Relaxed point defects in TaRu7 (P-6m2)

Each is one defect in a periodic cell, named by the atoms that it adds and removes. Nearby atoms may have rearranged, and its site needn't be the most stable one. Unless it was free, the lattice is the bulk crystal's, which may come from another functional.

Fe in place of one Ta atom (FeRu42Ta5, net moment 0.7 μB), relaxed in r2SCAN:
48
Lattice="8.1999 4.7342 0 -8.1999 4.7342 0 2.7333 4.7342 8.6611" pbc="T T T"
Fe 0 0 0
Ru -1.326 2.348 0.002
Ru -4.14 2.39 0
Ru 4.14 2.39 0
Ru -5.504 4.709 0.002
Ta -2.733 4.734 0.013
Ru 0 4.688 0
Ru -1.37 7.146 0.002
Ru -6.844 5.518 2.128
Ru 6.843 5.517 2.128
Ru 0.001 7.902 2.128
Ru 2.726 3.109 2.153
Ru -0.002 3.163 2.168
Ru -4.144 5.542 2.159
Ru 4.145 5.54 2.153
Ru -1.328 5.552 2.159
Ru 1.33 5.553 2.153
Ru 5.472 7.842 2.159
Ru -2.738 7.885 2.168
Ru 2.74 7.888 2.168
Ru 1.349 2.377 4.331
Ta -2.733 4.734 4.331
Ru 0.008 4.705 4.349
Ta 2.733 4.734 4.266
Ru -4.078 7.123 4.349
Ru -1.388 7.123 4.312
Ru 1.384 7.111 4.331
Ru 4.07 7.109 4.349
Ru 6.863 7.109 4.312
Ru -2.733 9.448 4.331
Ru 2.726 9.439 4.312
Ta 0 9.468 4.395
Ru -1.322 5.542 6.502
Ru 1.377 5.518 6.533
Ru 4.09 5.517 6.533
Ru 0.008 7.843 6.508
Ru 5.461 7.842 6.502
Ru -2.728 7.885 6.493
Ru 2.735 7.897 6.493
Ru 8.193 7.888 6.493
Ru -1.411 10.274 6.508
Ru 1.404 10.288 6.508
Ru 4.061 10.286 6.502
Ru 2.732 12.636 6.533
Ta 5.467 9.468 8.648
Ru 4.059 7.082 8.659
Ru 8.237 9.443 8.659
Ru 4.103 11.881 8.659

Fe in place of one Ru atom (FeRu41Ta6, net moment 2.7 μB), relaxed in r2SCAN:
48
Lattice="8.1999 4.7342 0 -8.1999 4.7342 0 2.7333 4.7342 8.6611" pbc="T T T"
Ru -1.342 2.381 0.003
Ru 1.336 2.383 0.002
Ta -8.196 4.734 0
Ru -5.444 4.711 0.014
Ru -0.001 4.705 0.009
Ta 2.735 4.731 0.007
Ru -4.067 7.095 0.017
Ru -1.393 7.121 -0.001
Ru 4.069 7.117 0.006
Ru 2.734 3.106 2.166
Ru -0.001 3.157 2.165
Ru -6.789 5.547 2.165
Ru -1.366 5.545 2.165
Ru 4.14 5.542 2.165
Ru 6.784 5.548 2.165
Fe -4.196 5.579 2.165
Ru 1.32 5.554 2.165
Ru 0.004 7.846 2.165
Ru -2.717 7.915 2.163
Ru 2.72 7.863 2.167
Ru 5.448 7.879 2.165
Ru 1.337 2.386 4.328
Ru 0 4.706 4.327
Ta 2.736 4.731 4.33
Ru -4.068 7.094 4.317
Ru -1.396 7.12 4.325
Ru 1.395 7.115 4.337
Ru 4.07 7.114 4.331
Ru 6.858 7.117 4.321
Ru -2.733 9.435 4.334
Ru 2.755 9.444 4.314
Ta 0.004 9.468 4.324
Ta 5.479 9.461 4.385
Ru -1.323 5.54 6.501
Ru 1.335 5.541 6.496
Ru 4.144 5.538 6.496
Ru 0.007 7.844 6.491
Ru 5.476 7.842 6.503
Ru -2.739 7.893 6.496
Ru 2.731 7.896 6.502
Ru 8.194 7.89 6.49
Ru -1.401 10.279 6.491
Ru 1.413 10.274 6.489
Ru 4.064 10.276 6.501
Ru 2.743 12.579 6.496
Ta 0.013 9.462 8.607
Ru 8.202 9.437 8.654
Ru 4.128 11.852 8.657
